Relaxed point defects in Al2SSe2 (Cc)

Each is one defect in a periodic cell, named by the atoms that it adds and removes. Nearby atoms may have rearranged, and its site needn't be the most stable one. Unless it was free, the lattice is the bulk crystal's, which may come from another functional.

Al in place of one Se atom (Al21S10Se19, charge -3), loosely relaxed in r2SCAN+rVV10:
50
Lattice="-7.765 0 -6.22 5.7668 -9.9004 -0.0306 -9.5354 -3.3001 6.3117" pbc="T T T"
S -1.957 -9.314 -3.861
S -7.68 -6.056 -3.898
Se -9.617 -2.721 -3.871
Se -5.758 -9.398 -3.774
Se -3.869 -5.959 -3.828
Se -5.783 -2.736 -3.839
Al -5.867 -0.378 -3.167
Al -1.956 -7.264 -3.119
Al -5.901 -7.067 -3.14
Al -7.724 -4.019 -3.09
Se 0.009 -10.466 -0.766
Se -0.001 -3.866 -0.789
S -3.775 -10.594 -0.739
Se -7.717 -10.414 -0.686
Se -5.75 -7.249 -0.712
S 1.913 -7.152 -0.686
S -9.612 -7.135 -0.665
Se -1.918 -7.136 -0.697
S -3.871 -3.864 -0.742
S -15.371 -3.828 -0.671
Se -11.51 -3.845 -0.705
Se -7.705 -3.835 -0.73
Se -1.918 -0.515 -0.717
Se -11.532 -10.464 -0.643
Se -13.437 -7.127 -0.645
Al -2.07 -2.787 -0.082
Al -13.544 -9.46 0.043
Al -2.075 -9.494 0.021
Al 1.95 -9.239 0
Al -7.782 -6.101 -0.049
Al -3.869 -5.902 0.026
Al -9.675 -9.192 0.082
Al -15.398 -5.891 0.066
Al -13.525 -2.855 0.068
Al -9.602 -2.548 0.656
Se -7.595 -12.59 2.41
S -5.646 -9.434 2.418
Se -1.896 -9.178 2.397
Se -7.562 -6.047 2.4
Se -3.795 -6.034 2.441
S -5.717 -2.683 2.362
Se -9.52 -9.315 2.511
S -11.558 -5.956 2.515
Al -3.934 -10.864 2.94
Al -10.952 -3.754 2.904
Al -8.522 -3.191 2.867
Al -0.069 -10.509 3.108
Al -9.733 -6.938 3.085
Al -5.688 -7.417 3.15
Al -3.919 -3.695 3.158

Al in place of one Se atom (Al21S10Se19, charge +2, atomic moments summing to 0.4 μB), relaxed in r2SCAN+rVV10:
50
Lattice="-7.765 0 -6.22 5.7668 -9.9004 -0.0306 -9.5354 -3.3001 6.3117" pbc="T T T"
S -7.659 -5.974 -3.918
Se -3.884 -5.954 -3.921
Se -5.701 -9.38 -3.798
S -2.055 -9.354 -3.774
Se -9.585 -2.726 -3.781
Se -5.652 -2.682 -3.768
Al 0.005 -10.085 -3.492
Al -2.02 -7.286 -3.13
Al -5.915 -7.022 -3.145
Al -7.609 -3.947 -3.066
Al -13.545 -2.876 -1.04
Se 0.053 -10.526 -0.912
S 1.953 -7.329 -0.893
Se 0.053 -3.918 -0.769
Se -11.494 -10.565 -0.741
S -3.89 -10.468 -0.667
Se -7.618 -10.397 -0.675
Se -5.76 -7.255 -0.736
Se -13.443 -7.191 -0.71
S -9.641 -7.155 -0.737
Se -1.879 -7.109 -0.722
Se -11.473 -4.047 -0.628
Se -7.588 -3.835 -0.642
S -3.902 -3.838 -0.57
Se -1.767 -0.569 -0.548
Al -1.993 -9.482 -0.171
Al -7.811 -6.17 -0.054
S -15.312 -3.715 -0.062
Al -13.52 -9.5 -0.016
Al 1.929 -9.402 0.025
Al -9.631 -9.205 0.003
Al -3.868 -5.944 0.016
Al -2.001 -2.92 0.01
Al -9.583 -2.645 0.039
Al -15.358 -5.933 0.151
Se -1.839 -9.271 2.299
S -5.831 -9.645 2.443
Se -9.582 -9.331 2.444
Se -3.81 -6.289 2.425
Se -7.647 -6.033 2.394
S -11.57 -5.877 2.511
Se -9.348 -2.865 2.473
S -5.708 -2.849 2.846
Al -3.796 -10.466 3.037
Al 0.062 -10.474 3.128
Al -5.863 -7.437 3.12
Al -9.766 -6.951 3.135
Al -7.307 -11.49 3.226
Al -3.721 -3.966 3.161
Al -11.428 -3.825 3.331

Al in place of one Se atom (Al21S10Se19, charge +4, atomic moments summing to 0.3 μB), loosely relaxed in r2SCAN+rVV10:
50
Lattice="-7.765 0 -6.22 5.7668 -9.9004 -0.0306 -9.5354 -3.3001 6.3117" pbc="T T T"
S -1.586 -9.21 -4.095
Se -5.601 -9.411 -3.869
S -7.652 -6.226 -3.949
Se -9.553 -2.796 -3.896
Se -3.817 -5.918 -3.805
Se -5.875 -2.699 -3.667
Al -7.692 -4.204 -3.155
Al -2.017 -7.358 -3.061
Al -5.836 -7.094 -3.12
Al -7.144 -0.885 -2.587
S -3.326 -10.616 -1.167
Al -13.667 -2.928 -1.16
S 1.95 -7.128 -0.765
Se -7.557 -10.479 -0.683
Se -5.711 -7.357 -0.713
Se -1.861 -7.101 -0.682
Se -11.528 -4.012 -0.722
Se -7.627 -3.996 -0.723
Se 0.042 -3.979 -0.741
Se -1.788 -0.545 -0.662
Se -11.522 -10.596 -0.64
Se 0.043 -10.582 -0.594
S -9.668 -7.221 -0.637
Se -13.438 -7.058 -0.558
S -15.559 -3.846 -0.641
S -3.961 -3.844 -0.623
Al -9.575 -2.723 -0.161
Al 1.959 -9.294 -0.059
Al -2.04 -2.95 -0.107
Al -9.55 -9.296 -0.027
Al -7.782 -6.302 -0.027
Al -3.895 -5.934 0.02
Al -13.46 -9.363 0.103
Al -1.892 -9.376 0.101
Al -15.462 -5.859 0.195
Se -9.505 -2.669 2.301
S -5.702 -9.325 2.428
Se -3.715 -6.19 2.438
Se -7.596 -5.935 2.395
Se -9.496 -9.38 2.47
Se -1.863 -9.182 2.487
S -11.454 -6.047 2.457
S -5.742 -2.779 2.713
Al 0.135 -10.45 3.098
Al -3.774 -3.868 3.064
Al -7.446 -10.627 3.25
Al -3.825 -10.355 3.197
Al -9.596 -6.992 3.177
Al -5.757 -7.174 3.254
Al -11.102 -4.109 3.313

Al in place of one Se atom (Al21S10Se19, charge -2, atomic moments summing to 0.3 μB), loosely relaxed in r2SCAN+rVV10:
50
Lattice="-7.765 0 -6.22 5.7668 -9.9004 -0.0306 -9.5354 -3.3001 6.3117" pbc="T T T"
Se -5.748 -9.378 -3.814
S -7.693 -6.039 -3.842
Se -3.855 -5.964 -3.848
Se -9.592 -2.736 -3.795
Se -5.759 -2.68 -3.788
S -2.083 -9.384 -3.743
Al -0.013 -10.084 -3.193
Al -5.891 -7.066 -3.162
Al -1.973 -7.321 -3.12
Al -7.656 -3.979 -3.087
S -15.231 -3.896 -0.753
Se -0.017 -10.611 -0.68
Se -11.5 -10.548 -0.684
S -3.848 -10.499 -0.676
Se -7.676 -10.411 -0.736
Se -5.726 -7.236 -0.725
Se -1.877 -7.154 -0.683
S 1.937 -7.238 -0.741
S -9.633 -7.137 -0.693
Se -11.506 -3.9 -0.65
Se -7.607 -3.859 -0.662
S -3.787 -3.895 -0.746
Se 0.067 -3.935 -0.749
Se -13.426 -7.182 -0.627
Se -1.788 -0.588 -0.568
Al -13.557 -9.506 0.039
Al -2.01 -9.506 -0.023
Al 1.927 -9.339 -0.042
Al -9.597 -9.214 0.011
Al -7.788 -6.181 -0.021
Al -3.834 -5.923 0.047
Al -1.985 -2.889 0.001
Al -15.373 -5.864 0.126
Al -9.602 -2.653 0.114
Al -13.569 -2.836 0.364
S -5.693 -9.393 2.409
Se -1.863 -9.238 2.403
Se -7.598 -6.037 2.409
S -5.627 -2.719 2.358
Se -9.563 -9.336 2.453
Se -3.768 -6.073 2.464
S -11.468 -5.938 2.483
Se -9.325 -2.823 2.51
Al -7.528 -12.03 2.705
Al 0.025 -10.58 3.119
Al -3.857 -10.419 3.086
Al -9.708 -6.995 3.144
Al -5.716 -7.341 3.182
Al -11.575 -3.822 3.227
Al -3.884 -3.731 3.198
